Relaxed structures: ZrMn6AlIn3Sn2

In ZrMn6AlIn3Sn2, the spins of the Mn atoms were started parallel, alternating in sign from one plane of Mn to the next, or absent. Indices refer to the conventional cell of the ordered crystal (P-6m2). The atoms, the lattice and the sizes of the moments relaxed in each state.

ZrMn6AlIn3Sn2 (P-6m2), spins ferromagnetic, relaxed in PBEsol (VASP):
{"group": "P-6m2", "cell": {"a": 5.264, "c": 8.791}, "sites": [["Al", "1a", 0, 0, 0], ["In", "1c", "1/3", "2/3", 0], ["In", "2i", "2/3", "1/3", 0.3272], ["Mn", "6n", 0.1625, 0.3251, 0.2412], ["Sn", "1b", 0, 0, 0.5], ["Sn", "1d", "1/3", "2/3", 0.5], ["Zr", "1e", "2/3", "1/3", 0]]}

ZrMn6AlIn3Sn2 (P-6m2), spins alternating (0001) planes, relaxed in PBEsol (VASP):
{"group": "P-6m2", "cell": {"a": 5.284, "c": 8.786}, "sites": [["Al", "1f", "2/3", "1/3", 0.5], ["In", "1d", "1/3", "2/3", 0.5], ["In", "2g", 0, 0, 0.1728], ["Mn", "6n", 0.504, 0.008, 0.2588], ["Sn", "1c", "1/3", "2/3", 0], ["Sn", "1e", "2/3", "1/3", 0], ["Zr", "1b", 0, 0, 0.5]]}

ZrMn6AlIn3Sn2 (started in P-6m2), spins alternating (10-11) planes, relaxed in PBEsol (VASP):
{"group": "Cm", "cell": {"a": 9.045, "b": 5.289, "c": 8.867, "beta": 90.0}, "sites": [["Al", "2a", 0.1689, 0.5, 0], ["In", "2a", 0.3337, 0, 0], ["In", "2a", 0.4981, 0.5, 0.3295], ["In", "2a", 0.4981, 0.5, 0.6704], ["Mn", "2a", 0.0067, 0.5, 0.7587], ["Mn", "2a", 0.0067, 0.5, 0.2414], ["Mn", "4b", 0.2464, 0.2548, 0.2414], ["Mn", "4b", 0.2464, 0.2548, 0.7586], ["Sn", "2a", 0.1679, 0.5, 0.5], ["Sn", "2a", 0.3335, 0, 0.5], ["Zr", "2a", 0.0008, 0, 0.9999]]}

ZrMn6AlIn3Sn2 (P-6m2), no spin, relaxed in PBEsol (VASP):
{"group": "P-6m2", "cell": {"a": 5.165, "c": 8.756}, "sites": [["Al", "1a", 0, 0, 0], ["In", "1c", "1/3", "2/3", 0], ["In", "2i", "2/3", "1/3", 0.3313], ["Mn", "6n", 0.1545, 0.3089, 0.2399], ["Sn", "1b", 0, 0, 0.5], ["Sn", "1d", "1/3", "2/3", 0.5], ["Zr", "1e", "2/3", "1/3", 0]]}
